Relaxed structures from a DFT study of P substituting for Al at the coincidence interface of NiAl(110) with O-terminated α-quartz SiO2(0001)

They can include metastable forms and reference structures, such as a clean host or a free molecule. Learned potentials proposed many of the starting structures, and made any amorphous part.

A periodic cell (Al63Ni64P), relaxed in r2SCAN:
128
Lattice="11.455 0 0 0 11.455 0 0 0 11.455" pbc="T T T"
Ni 5.721 5.716 0.002
Ni 8.599 5.715 0.003
Ni 5.721 8.594 0.002
Ni 8.599 8.594 0.002
Ni 0.073 0.066 0.074
Ni 2.793 0.068 0.074
Ni 0.072 2.787 0.073
Ni 2.792 2.787 0.074
P 1.433 1.427 1.434
Al 4.358 1.427 1.434
Al 7.16 1.427 1.434
Al 9.963 1.427 1.434
Al 4.286 4.28 1.434
Al 7.16 4.292 1.434
Al 10.034 4.28 1.434
Al 1.433 4.352 1.434
Al 1.433 7.155 1.434
Al 4.298 7.155 1.434
Al 7.16 7.155 1.434
Al 10.022 7.154 1.434
Al 1.433 9.957 1.434
Al 4.286 10.029 1.433
Al 7.16 10.017 1.434
Al 10.034 10.029 1.434
Ni 0.073 0.067 2.793
Ni 2.793 0.067 2.794
Ni 0.072 2.786 2.792
Ni 2.792 2.788 2.793
Ni 5.731 2.863 2.87
Ni 8.589 2.863 2.869
Ni 2.868 5.726 2.869
Ni 5.721 5.716 2.865
Ni 8.599 5.715 2.865
Ni 11.452 5.726 2.87
Ni 2.868 8.583 2.869
Ni 5.721 8.594 2.865
Ni 8.6 8.594 2.865
Ni 11.451 8.584 2.869
Ni 5.731 11.446 2.869
Ni 8.589 11.447 2.87
Al 4.286 1.427 4.287
Al 7.16 1.427 4.299
Al 10.034 1.427 4.287
Al 1.433 4.28 4.287
Al 4.281 4.276 4.283
Al 7.16 4.293 4.3
Al 10.039 4.276 4.283
Al 1.433 7.155 4.299
Al 4.298 7.155 4.3
Al 7.16 7.155 4.292
Al 10.022 7.155 4.3
Al 1.432 10.029 4.287
Al 4.281 10.033 4.282
Al 7.16 10.016 4.299
Al 10.039 10.034 4.283
Al 1.433 1.427 4.359
Ni 2.868 2.863 5.732
Ni 5.721 2.858 5.722
Ni 8.599 2.858 5.722
Ni 11.452 2.862 5.732
Ni 0.002 5.715 5.722
Ni 2.865 5.715 5.722
Ni 5.727 5.722 5.729
Ni 8.592 5.722 5.729
Ni 0.001 8.594 5.722
Ni 2.864 8.594 5.722
Ni 5.728 8.588 5.729
Ni 8.593 8.587 5.729
Ni 2.868 11.446 5.732
Ni 11.452 11.446 5.733
Ni 5.721 11.45 5.722
Ni 8.599 11.451 5.722
Al 1.433 1.427 7.161
Al 4.298 1.427 7.161
Al 7.16 1.427 7.161
Al 10.022 1.427 7.161
Al 1.433 4.292 7.161
Al 4.298 4.293 7.161
Al 7.16 4.285 7.161
Al 10.022 4.293 7.161
Al 1.433 7.155 7.161
Al 4.291 7.155 7.161
Al 7.16 7.155 7.161
Al 10.029 7.155 7.161
Al 1.432 10.017 7.161
Al 4.298 10.016 7.161
Al 7.16 10.024 7.161
Al 10.022 10.017 7.161
Ni 2.868 2.863 8.59
Ni 5.721 2.858 8.601
Ni 8.599 2.859 8.6
Ni 11.452 2.863 8.591
Ni 0.001 5.715 8.6
Ni 2.864 5.715 8.6
Ni 5.728 5.722 8.593
Ni 8.592 5.722 8.593
Ni 0.001 8.594 8.6
Ni 2.864 8.594 8.601
Ni 5.728 8.587 8.594
Ni 8.593 8.587 8.594
Ni 2.868 11.447 8.59
Ni 11.452 11.446 8.59
Ni 5.721 11.451 8.6
Ni 8.599 11.451 8.6
Al 1.432 1.427 9.963
Al 4.286 1.427 10.035
Al 7.16 1.427 10.023
Al 10.034 1.427 10.035
Al 1.433 4.28 10.035
Al 4.281 4.276 10.039
Al 7.16 4.293 10.023
Al 10.039 4.276 10.04
Al 1.432 7.154 10.023
Al 4.299 7.155 10.022
Al 7.16 7.155 10.03
Al 10.022 7.154 10.023
Al 1.433 10.029 10.035
Al 4.281 10.033 10.04
Al 7.16 10.016 10.023
Al 10.039 10.034 10.04
Ni 5.731 2.862 11.453
Ni 8.589 2.863 11.453
Ni 2.869 5.725 11.453
Ni 11.452 5.726 11.453
Ni 2.868 8.583 11.452
Ni 11.452 8.584 11.453
Ni 5.732 11.446 11.453
Ni 8.589 11.446 11.453

A periodic cell (Al91Ni92O96PSi40), relaxed in r2SCAN with the first 54 atoms held:
320
Lattice="8.5906 0 0 0 20.2483 0 -0.2055 -1.1179 22.9978" pbc="T T T"
Al 0.323 1.729 0.011
Al 5.979 9.548 0.025
Al 0.394 13.598 -0.001
Ni 4.376 11.595 0.145
Ni 4.623 15.631 0.084
Ni 7.573 15.771 0.084
Al 6.074 5.73 0.183
Ni 1.766 19.882 0.2
Ni 4.412 19.917 0.238
Ni 7.407 20.069 0.189
Ni 7.306 3.6 0.286
Ni 2.131 4.267 0.263
Ni 1.568 7.398 0.301
Ni 7.726 11.599 0.334
Ni 4.506 3.777 0.377
Ni 7.671 7.635 0.387
Ni 3.167 9.546 0.438
Ni 1.755 11.624 0.533
O 2.204 10.683 20.132
Si 1.721 12.199 20.113
Si 6.151 -0.818 20.418
Si 1.805 7.101 20.401
Si 5.924 9.851 20.381
Si 6.051 14.707 20.443
Si 1.688 17.089 20.406
Si 5.831 4.633 20.533
Si 1.35 2.234 20.606
O 5.475 0.411 21.19
O 1.165 8.38 21.202
O 6.087 8.532 21.294
O 2.344 15.921 21.348
O 1.01 3.581 21.419
O 5.422 11.062 21.354
O 6.557 13.489 21.383
O 5.229 15.69 21.448
O 6.41 18.176 21.432
O 2.326 6.003 21.451
Al 2.36 9.73 21.535
O 0.728 17.831 21.503
O 6.87 3.853 21.569
O 1.46 12.817 21.64
O 1.416 0.973 21.668
O 4.889 5.296 21.715
Al -0.101 4.444 22.546
Al 3.287 5 22.596
Al 5.874 12.322 22.563
Al 5.809 16.915 22.613
Al 5.644 0.659 22.918
Al 0.334 8.46 22.94
Al 3.006 16.685 22.894
Al 0.069 16.781 22.876
Al 2.833 0.674 22.972
Al 2.891 12.56 22.989
Ni 1.487 14.754 22.977
Ni 4.701 13.736 1.824
Ni 4.662 17.794 1.834
Ni 7.374 17.818 1.771
Ni 7.426 13.74 1.922
Al 3.176 15.747 1.943
Ni 1.738 17.77 1.901
Ni 7.425 1.653 2.011
Al 0.363 3.656 2.041
Al 0.327 15.738 1.97
Al 6.059 15.763 1.98
Al 0.271 19.826 2.041
Ni 1.721 1.563 2.07
Ni 4.565 1.613 2.079
Ni 4.492 5.674 2.065
Ni 7.559 5.655 2.064
Al 3.199 7.738 2.054
Al 6.005 7.65 2.081
Ni 7.481 9.662 2.056
Al 6.048 11.713 2.07
Ni 1.757 13.709 2.098
Al 3.124 19.819 2.119
Al 6.001 19.869 2.057
Al 6.003 3.663 2.207
Ni 1.77 5.704 2.184
Ni 4.721 9.711 2.189
Al 3.113 3.596 2.259
Al 0.376 7.703 2.264
Ni 1.694 9.727 2.31
Al 0.283 11.722 2.32
Al 3.27 11.694 2.25
Al 0.272 17.773 3.914
Al 3.186 17.776 3.936
Ni 1.752 15.752 3.956
Ni 4.622 15.779 3.99
Ni 7.457 15.759 4.011
Al 6.039 17.793 3.957
Al 0.282 1.6 4.102
Al 6.036 1.602 4.113
Ni 7.497 3.626 4.127
Al 0.321 5.649 4.141
Al 6.033 5.641 4.102
Ni 4.605 7.656 4.081
Ni 7.443 7.656 4.096
Al 0.297 13.755 4.114
Al 3.221 13.752 4.081
Al 6.034 13.753 4.051
Ni 1.688 19.815 4.067
Ni 4.597 19.809 4.054
Ni 7.461 19.815 4.051
Al 3.14 1.59 4.151
Ni 1.682 3.615 4.204
Ni 4.591 3.614 4.178
Al 3.163 5.645 4.174
Ni 1.804 7.688 4.165
Al 0.292 9.707 4.213
Al 3.214 9.702 4.199
Al 6.066 9.697 4.155
Ni 1.778 11.722 4.24
Ni 4.664 11.719 4.219
Ni 7.424 11.747 4.227
Ni 1.723 17.805 5.88
Al 0.362 15.755 6.048
Al 3.139 15.767 6.038
Ni 4.572 17.8 5.986
Ni 7.494 17.756 5.975
Ni 7.492 5.676 6.122
Al 0.322 7.694 6.146
Al 6.03 7.673 6.113
Ni 1.772 13.726 6.149
Al 6.033 15.765 6.056
Al 0.294 19.819 6.095
Al 3.131 19.842 6.069
Al 6.043 19.81 6.054
Ni 1.67 1.61 6.213
Ni 4.623 1.621 6.157
Ni 7.476 1.587 6.19
Al 3.135 3.622 6.193
Al 6.073 3.616 6.18
Ni 4.619 5.622 6.152
Ni 1.701 5.665 6.19
Al 3.194 7.673 6.162
Ni 1.755 9.727 6.22
Ni 4.633 9.7 6.218
Ni 7.463 9.714 6.163
Al 0.301 11.737 6.246
Al 3.21 11.728 6.223
Al 6.052 11.755 6.248
Ni 4.613 13.758 6.16
Ni 7.468 13.761 6.183
Al 0.279 3.639 6.251
Al 3.08 17.826 7.946
Ni 4.478 15.806 8.042
Ni 7.6 15.776 8.035
Al 0.366 17.787 7.958
Al 6.03 17.766 7.961
Ni 4.574 19.79 7.997
Al 3.174 1.601 8.125
Al 3.162 5.654 8.134
Al 6.103 5.677 8.078
Ni 1.779 7.693 8.146
Ni 7.453 7.716 8.075
Ni 7.478 19.779 8.091
Ni 1.687 -0.366 8.199
Al 6.058 1.494 8.179
Ni 4.607 3.627 8.187
Ni 4.623 7.669 8.152
Al 0.288 9.714 8.191
Al 3.196 9.684 8.205
Al 6.079 9.719 8.166
Al 0.375 13.745 8.169
Al 3.217 13.736 8.205
Al 0.245 1.61 8.284
Ni 1.712 3.643 8.299
Al 0.258 5.693 8.251
Ni 1.804 11.731 8.271
Ni 4.633 11.715 8.272
Al 5.965 13.851 8.254
Ni 1.791 15.727 8.3
Ni 7.471 3.616 8.369
Ni 7.4 11.8 8.359
Ni 6.077 15.875 9.845
Ni 4.54 17.783 9.758
Ni 7.474 17.87 9.788
Ni 4.697 5.666 9.94
Ni 4.611 1.697 10.034
P 5.893 3.639 10.025
Ni 1.794 5.676 10.018
Ni 4.704 9.641 10.024
Ni 1.696 9.677 10.05
Ni 7.503 13.834 9.962
Ni 1.703 17.863 9.965
Ni 1.833 1.634 10.058
Ni 0.259 7.583 10.055
Ni 7.46 9.613 10.092
Ni 1.808 13.66 10.123
Ni 5.915 -0.48 10.151
Al 3.305 -0.411 10.189
Ni 7.324 5.447 10.177
Al 6.14 7.64 10.201
Al 0.083 -0.323 10.339
Ni 7.323 1.825 10.261
Al 0.313 11.756 10.326
Al 0.251 15.918 10.3
Al 3.18 7.668 10.397
Al 3.251 11.598 10.355
Al 3.289 15.843 10.368
Al 3.233 3.705 10.48
Al 6.043 11.747 10.568
Al 0.486 3.627 10.669
O 4.563 12.349 11.627
O 3.148 14.547 11.648
O 7.637 11.295 11.694
Al 6.007 17.581 11.66
O 0.154 15.345 11.983
Al 5.487 0.719 12.158
O 3.709 4.133 12.238
Al 0.94 8.017 12.183
Al 1.376 18.409 12.198
O 0.277 -0.406 12.278
Al 5.277 5.325 12.29
O 7.071 5.51 12.298
O 2.774 7.927 12.264
O 0.687 4.182 12.38
O 7.058 1.422 12.611
Si 3.938 13.516 12.647
O 4.578 17.204 12.626
O 2.798 19.2 12.838
O 7.209 17.377 12.908
O 4.412 1.681 13.12
O 4.978 6.79 13.142
O 0.494 9.423 13.075
Si 8.351 5.177 13.209
Si 8.162 10.714 13.169
Si 8.199 16.179 13.224
Si 8.248 0.662 13.364
Si 4.022 3.146 13.503
Si 3.832 7.798 13.517
O 5.119 14.285 13.469
Si 3.985 18.373 13.512
O 0.61 6.61 13.699
O 2.951 12.724 13.699
O 0.986 17.197 13.672
O 0.405 11.95 13.818
O 5.221 19.482 13.751
O 0.756 1.694 13.931
O 5.308 4.13 13.963
O 4.44 9.235 13.955
O 6.829 10.368 13.99
O 7.561 15.16 14.321
O 7.633 -0.167 14.635
O 7.79 4.604 14.633
O 2.908 3.091 14.663
O 2.981 7.181 14.748
Si 1.761 12.174 14.683
Si 6.088 14.581 14.752
Si 5.715 9.632 14.873
O 3.366 17.726 14.877
Si 6.155 -0.601 15.111
Si 1.817 17.344 15.129
Si 1.716 2.103 15.159
Si 6.314 4.386 15.249
Si 1.453 6.943 15.156
O 2.046 10.765 15.454
O 6.236 13.173 15.525
O 6.287 8.289 15.585
O 1.612 15.902 15.741
O 2.229 0.722 15.817
O 0.945 8.315 15.841
O 1.502 13.282 15.83
O 5.46 15.676 15.774
O 6.137 18.252 15.877
O 5.459 0.557 15.98
O 5.813 5.689 16.04
O 5.282 10.703 15.992
O 1.173 18.515 16.016
O 1.408 5.661 16.118
O 6.238 3.075 16.154
O 0.975 2.987 16.296
Si 1.555 9.666 16.554
Si 5.729 12.111 16.637
Si 6.051 7.151 16.705
Si 1.555 14.62 16.711
Si 5.77 16.935 16.746
Si 1.73 -0.435 16.828
Si 5.682 1.802 16.976
Si 1.243 4.368 17.09
O 2.841 9.257 17.433
O 4.406 12.63 17.392
O 0.377 10.257 17.493
O 4.263 2.184 17.648
O 7.391 7.048 17.613
O 4.766 7.492 17.608
O 0.208 14.711 17.601
O 2.895 14.719 17.605
O 4.441 17.178 17.643
O 3.009 -0.845 17.707
O 0.492 0.095 17.7
O 6.937 11.917 17.672
O 7.09 16.695 17.651
O 2.587 4.212 18.013
O -0.105 4.63 17.955
O 6.774 1.397 18.067
Si 3.867 8.544 18.447
Si 3.851 13.721 18.435
Si 8.056 11.13 18.512
Si 8.156 15.87 18.535
Si 3.883 18.375 18.593
Si 3.606 3.168 18.747
Si 7.956 5.981 18.685
Si 8.061 0.737 18.762
O 0.816 16.737 19.085
O 4.816 9.605 19.201
O 0.366 12.274 19.241
O 5.116 14.405 19.156
O 5.209 19.074 19.154
O 0.652 6.568 19.429
O 0.191 1.948 19.538
O 4.85 3.885 19.504
O 3.049 7.69 19.558
O 7.33 10.207 19.623
O 2.923 13.101 19.576
O 6.745 5.648 19.697
O 7.599 -0.411 19.789
O 2.771 2.325 19.839
O 2.956 17.916 19.828
O 7.414 15.333 19.85

A periodic cell (Al91Ni92O96PSi40), relaxed in r2SCAN with the first 54 atoms held:
320
Lattice="8.5906 0 0 0 20.2483 0 -0.2055 -1.1179 22.9978" pbc="T T T"
Al 0.323 1.729 0.011
Al 5.979 9.548 0.025
Al 0.394 13.598 -0.001
Ni 4.376 11.595 0.145
Ni 4.623 15.631 0.084
Ni 7.573 15.771 0.084
Al 6.074 5.73 0.183
Ni 1.766 19.882 0.2
Ni 4.412 19.917 0.238
Ni 7.407 20.069 0.189
Ni 7.306 3.6 0.286
Ni 2.131 4.267 0.263
Ni 1.568 7.398 0.301
Ni 7.726 11.599 0.334
Ni 4.506 3.777 0.377
Ni 7.671 7.635 0.387
Ni 3.167 9.546 0.438
Ni 1.755 11.624 0.533
O 2.204 10.683 20.132
Si 1.721 12.199 20.113
Si 6.151 -0.818 20.418
Si 1.805 7.101 20.401
Si 5.924 9.851 20.381
Si 6.051 14.707 20.443
Si 1.688 17.089 20.406
Si 5.831 4.633 20.533
Si 1.35 2.234 20.606
O 5.475 0.411 21.19
O 1.165 8.38 21.202
O 6.087 8.532 21.294
O 2.344 15.921 21.348
O 1.01 3.581 21.419
O 5.422 11.062 21.354
O 6.557 13.489 21.383
O 5.229 15.69 21.448
O 6.41 18.176 21.432
O 2.326 6.003 21.451
Al 2.36 9.73 21.535
O 0.728 17.831 21.503
O 6.87 3.853 21.569
O 1.46 12.817 21.64
O 1.416 0.973 21.668
O 4.889 5.296 21.715
Al -0.101 4.444 22.546
Al 3.287 5 22.596
Al 5.874 12.322 22.563
Al 5.809 16.915 22.613
Al 5.644 0.659 22.918
Al 0.334 8.46 22.94
Al 3.006 16.685 22.894
Al 0.069 16.781 22.876
Al 2.833 0.674 22.972
Al 2.891 12.56 22.989
Ni 1.487 14.754 22.977
Ni 4.697 13.73 1.828
Ni 4.661 17.791 1.838
Ni 7.374 17.814 1.774
Ni 7.426 13.735 1.921
Al 3.175 15.745 1.941
Ni 1.738 17.769 1.903
Ni 7.423 1.649 2.005
Al 0.362 3.653 2.035
Al 0.327 15.737 1.969
Al 6.058 15.76 1.978
Al 0.269 19.821 2.047
Ni 1.721 1.558 2.066
Ni 4.567 1.609 2.076
Ni 4.497 5.672 2.066
Ni 7.558 5.65 2.065
Al 6.013 7.648 2.087
Al 3.198 7.734 2.055
Ni 7.483 9.664 2.056
Al 6.046 11.708 2.065
Ni 1.757 13.709 2.095
Al 3.125 19.814 2.124
Al 6.002 19.863 2.062
Al 6.003 3.66 2.205
Ni 1.765 5.7 2.185
Ni 4.723 9.706 2.189
Al 3.266 11.686 2.25
Al 3.116 3.593 2.253
Al 0.37 7.697 2.267
Ni 1.688 9.72 2.313
Al 0.285 11.718 2.317
Al 0.271 17.767 3.92
Al 3.187 17.771 3.942
Al 6.029 13.75 4.044
Ni 1.754 15.748 3.954
Ni 4.618 15.77 3.984
Ni 7.455 15.75 4.006
Al 6.037 17.787 3.965
Al 0.282 1.589 4.093
Al 3.141 1.58 4.14
Al 6.036 1.59 4.107
Ni 7.495 3.612 4.12
Al 0.312 5.641 4.148
Al 6.042 5.635 4.11
Ni 7.45 7.648 4.114
Ni 4.612 7.652 4.072
Al 3.216 13.744 4.08
Al 0.3 13.751 4.109
Ni 1.689 19.808 4.078
Ni 4.599 19.803 4.066
Ni 7.459 19.806 4.067
Ni 1.679 3.612 4.183
Ni 4.595 3.609 4.172
Al 3.163 5.641 4.164
Ni 1.787 7.68 4.172
Al 0.285 9.699 4.22
Al 3.208 9.694 4.196
Al 6.073 9.688 4.16
Ni 1.77 11.714 4.243
Ni 4.663 11.713 4.213
Ni 7.425 11.752 4.213
Ni 1.725 17.792 5.885
Al 0.359 15.747 6.043
Al 3.138 15.755 6.038
Al 6.03 15.762 6.05
Ni 4.569 17.796 6.004
Ni 7.492 17.757 5.985
Ni 4.613 1.601 6.139
Ni 4.617 5.602 6.138
Al 6.04 7.648 6.127
Al 3.214 7.662 6.129
Al 0.297 19.805 6.114
Al 3.136 19.824 6.085
Al 6.034 19.805 6.081
Ni 1.678 1.585 6.189
Ni 7.48 1.564 6.166
Al 0.301 3.623 6.228
Al 3.124 3.609 6.169
Al 6.075 3.592 6.177
Ni 7.501 5.643 6.164
Ni 1.704 5.665 6.18
Al 0.296 7.676 6.186
Ni 1.731 9.709 6.229
Ni 4.634 9.688 6.194
Ni 7.476 9.691 6.19
Al 3.205 11.715 6.221
Al 6.054 11.745 6.237
Ni 1.766 13.71 6.155
Ni 4.613 13.749 6.15
Ni 7.463 13.76 6.156
Al 0.292 11.718 6.251
Ni 4.487 15.792 8.036
Ni 7.59 15.762 8.024
Al 0.359 17.776 7.958
Al 3.082 17.8 7.963
Al 6.034 17.763 7.966
Al 3.155 1.583 8.109
Ni 4.546 3.598 8.147
Al 3.176 5.633 8.117
Al 6.063 5.588 8.079
Ni 1.839 7.687 8.077
Al 6.06 9.717 8.125
Ni 4.554 19.792 8.057
Ni 7.472 19.797 8.13
Al 6.051 1.539 8.161
Al 0.279 1.59 8.245
Ni 7.377 7.64 8.203
Ni 4.622 7.655 8.151
Al 3.197 9.693 8.174
Al 0.359 13.726 8.154
Al 3.217 13.721 8.201
Al 5.966 13.829 8.237
Ni 1.719 19.845 8.233
Ni 1.727 3.633 8.309
Ni 7.564 3.641 8.306
Al 0.291 5.705 8.281
Al 0.269 9.665 8.256
Ni 1.783 11.723 8.268
Ni 4.641 11.701 8.272
Ni 1.781 15.704 8.289
Ni 7.391 11.757 8.364
Ni 6.083 15.838 9.847
Ni 4.556 17.757 9.767
Ni 7.474 17.836 9.796
Ni 7.501 13.798 9.943
Ni 4.57 1.605 10
Ni 1.873 5.646 10.017
Ni 4.659 5.789 9.98
Ni 0.468 7.651 10.025
Ni 4.684 9.609 10.012
Ni 1.682 17.812 9.956
Ni 1.841 1.595 10.06
Al 5.98 3.656 10.077
P 5.867 7.703 10.071
Ni 7.305 9.372 10.103
Ni 1.774 9.751 10.054
Ni 1.786 13.639 10.109
Ni 7.374 1.683 10.159
Ni 7.252 5.879 10.155
Ni 5.926 19.74 10.169
Al 0.122 -0.375 10.341
Al 3.281 11.63 10.342
Al 0.287 11.715 10.324
Al 0.24 15.864 10.313
Al 3.305 -0.492 10.424
Al 3.064 7.707 10.44
Al 3.291 15.811 10.354
Al 3.271 3.678 10.496
Al 0.387 3.637 10.553
Al 6.061 11.691 10.579
O 4.585 12.34 11.623
O 7.62 11.322 11.711
O 3.166 14.532 11.65
Al 6.011 17.514 11.662
O 0.195 15.34 12.018
Al 5.54 0.891 12.086
O 0.627 4.239 12.248
Al 0.946 8.053 12.213
Al 1.367 18.373 12.177
O 0.319 -0.417 12.308
O 3.646 4.14 12.275
Al 5.25 5.386 12.314
O 7.05 5.634 12.292
O 2.771 7.988 12.318
O 2.914 19.211 12.546
O 7.115 1.456 12.629
Si 3.961 13.508 12.648
O 4.613 17.174 12.684
O 7.234 17.377 12.898
O 0.439 9.438 13.092
O 4.456 1.714 13.166
Si 8.338 5.216 13.152
O 4.944 6.813 13.204
Si 8.144 10.754 13.185
Si 8.215 16.182 13.236
Si 8.283 0.668 13.376
Si 4.027 18.433 13.437
Si 4.019 3.171 13.53
O 5.146 14.277 13.467
Si 3.821 7.839 13.569
O 0.623 6.626 13.685
O 2.978 12.714 13.703
O 0.996 17.238 13.676
O 5.246 19.514 13.729
O 0.42 11.976 13.818
O 0.798 1.707 13.925
O 5.307 4.173 13.954
O 4.44 9.274 13.996
O 6.812 10.436 14.019
O 7.573 15.182 14.348
O 7.656 -0.151 14.648
O 7.805 4.593 14.569
O 2.929 3.095 14.714
Si 1.776 12.185 14.686
O 2.965 7.228 14.798
Si 6.094 14.598 14.76
O 3.302 17.934 14.804
Si 5.72 9.668 14.903
Si 6.163 -0.578 15.093
Si 1.823 17.39 15.132
Si 1.728 2.105 15.18
Si 6.34 4.404 15.224
Si 1.434 6.958 15.165
O 2.038 10.772 15.459
O 6.242 13.199 15.549
O 6.308 8.322 15.597
O 1.726 15.916 15.693
O 2.215 0.704 15.817
O 1.53 13.305 15.825
O 5.447 15.704 15.76
O 0.91 8.326 15.851
O 6.142 18.271 15.859
O 5.47 0.573 15.976
O 5.869 5.712 16.026
O 5.285 10.723 16.035
O 6.251 3.093 16.13
O 1.383 5.664 16.11
O 1.15 18.489 16.084
O 0.971 2.985 16.31
Si 1.538 9.675 16.558
Si 6.066 7.174 16.705
Si 5.725 12.141 16.66
Si 1.577 14.655 16.69
Si 5.759 16.965 16.733
Si 1.709 -0.429 16.852
Si 5.682 1.827 16.961
Si 1.232 4.376 17.091
O 2.821 9.258 17.44
O 4.389 12.662 17.389
O 0.36 10.279 17.488
O 0.203 14.779 17.533
O 4.259 2.217 17.623
O 7.391 7.075 17.635
O 4.761 7.501 17.587
O 2.877 14.746 17.638
O 4.409 17.219 17.599
O 2.984 -0.807 17.749
O 0.464 0.125 17.692
O 6.923 11.955 17.707
O 7.057 16.723 17.668
O -0.12 4.64 17.95
O 2.576 4.23 18.017
O 6.755 1.431 18.077
Si 3.862 8.544 18.441
Si 3.84 13.739 18.447
Si 8.049 11.148 18.519
Si 8.145 15.891 18.521
Si 3.873 18.391 18.592
Si 3.6 3.18 18.74
Si 7.951 5.99 18.689
Si 8.041 0.759 18.764
O 0.805 16.748 19.088
O 4.817 9.6 19.2
O 0.369 12.288 19.239
O 5.108 14.42 19.16
O 5.209 19.067 19.155
O 0.651 6.563 19.434
O 0.181 1.96 19.547
O 4.845 3.888 19.506
O 3.049 7.685 19.553
O 7.33 10.215 19.627
O 2.928 13.1 19.587
O 6.74 5.653 19.699
O 7.593 -0.401 19.784
O 2.764 2.326 19.825
O 7.417 15.312 19.829
O 2.961 17.905 19.828
